Relaxed surfaces of PbO2 (P-3m1)

Miller indices refer to the conventional cell with roughly a = 3.4 Å, c = 4.3 Å. A slab's termination, or an adsorbate's site, needn't be the most stable one. Unless it was free, the lattice is the bulk crystal's, which may come from another functional.

A (0001) slab (8 O and 4 Pb atoms), relaxed in r2SCAN+rVV10:
12
Lattice="3.3716 0 0 -1.6858 2.9198 0 0 0 29.5722" pbc="T T F"
O 1.686 0.973 7.204
Pb 0 0 8.24
O 0 1.947 9.277
O 1.686 0.973 11.569
Pb 0 0 12.605
O 0 1.947 13.641
O 1.686 0.973 15.931
Pb 0 0 16.967
O 0 1.947 18.003
O 1.686 0.973 20.295
Pb 0 0 21.332
O 0 1.947 22.369
